Relaxed point defects in NbNaN2 (Pna21)

Each is one defect in a periodic cell, named by the atoms that it adds and removes. Nearby atoms may have rearranged, and its site needn't be the most stable one. Unless it was free, the lattice is the bulk crystal's, which may come from another functional.

One interstitial He atom (HeN32Na16Nb16), relaxed in r2SCAN with the lattice free:
65
Lattice="-5.9629 -7.5032 -5.5729 0.0036 14.9979 0.0077 11.9343 15.0008 -0.0014" pbc="T T T"
Nb -5.565 0.939 -5.557
Nb -2.574 2.793 -5.555
Nb 0.403 8.446 -5.556
Nb -2.594 10.285 -5.553
Nb 3.406 10.296 -5.551
Nb -5.558 -6.573 -5.536
Nb 0.401 0.933 -5.546
Nb 3.383 17.785 -5.539
He -1.25 12.442 -4.992
N -2.712 3.09 -3.656
N 0.259 8.155 -3.654
N -2.737 10.61 -3.652
N 3.242 10.603 -3.654
N 6.226 15.642 -3.659
N 0.238 0.638 -3.643
N 6.227 8.141 -3.641
N 3.238 18.079 -3.64
N 0.702 5.006 -3.206
N -2.267 6.246 -3.204
N 3.695 6.228 -3.174
N 0.713 12.509 -3.167
N 6.659 12.5 -3.179
N 3.689 13.744 -3.175
N 6.691 19.992 -3.157
N -2.294 -1.261 -3.128
Na 2.552 8.406 -2.866
Na -0.439 10.341 -2.854
Na 5.533 10.332 -2.856
Na 8.514 15.908 -2.855
Na 5.53 17.83 -2.86
Na -0.428 2.834 -2.849
Nb 2.575 4.681 -2.777
Nb -0.392 6.555 -2.777
Nb 2.59 12.195 -2.757
Nb 5.569 14.054 -2.763
Na 2.541 15.895 -2.849
Nb 8.58 19.692 -2.779
Nb 5.578 21.54 -2.754
Na 8.523 23.406 -2.849
Nb 8.533 12.189 -2.743
Nb -0.401 14.047 -2.731
N 2.677 4.366 -0.886
N -0.246 6.847 -0.874
N 2.741 11.897 -0.858
N 5.724 14.349 -0.865
N 8.766 19.403 -0.881
N 5.726 21.846 -0.861
N 8.673 11.882 -0.846
N -0.245 14.331 -0.833
N 2.276 8.756 -0.403
N 5.264 9.981 -0.404
N 2.287 16.232 -0.379
N 8.245 16.27 -0.4
N 5.252 17.482 -0.408
N 11.243 17.477 -0.389
N 8.247 23.738 -0.379
N 11.225 24.989 -0.395
Na 0.421 4.654 -0.066
Na 3.387 6.602 -0.096
Na 0.448 12.142 -0.056
Na 6.386 12.151 -0.072
Na 3.433 14.088 -0.077
Na 9.377 14.085 -0.077
Na 6.545 19.63 -0.13
Na 9.409 21.594 -0.065
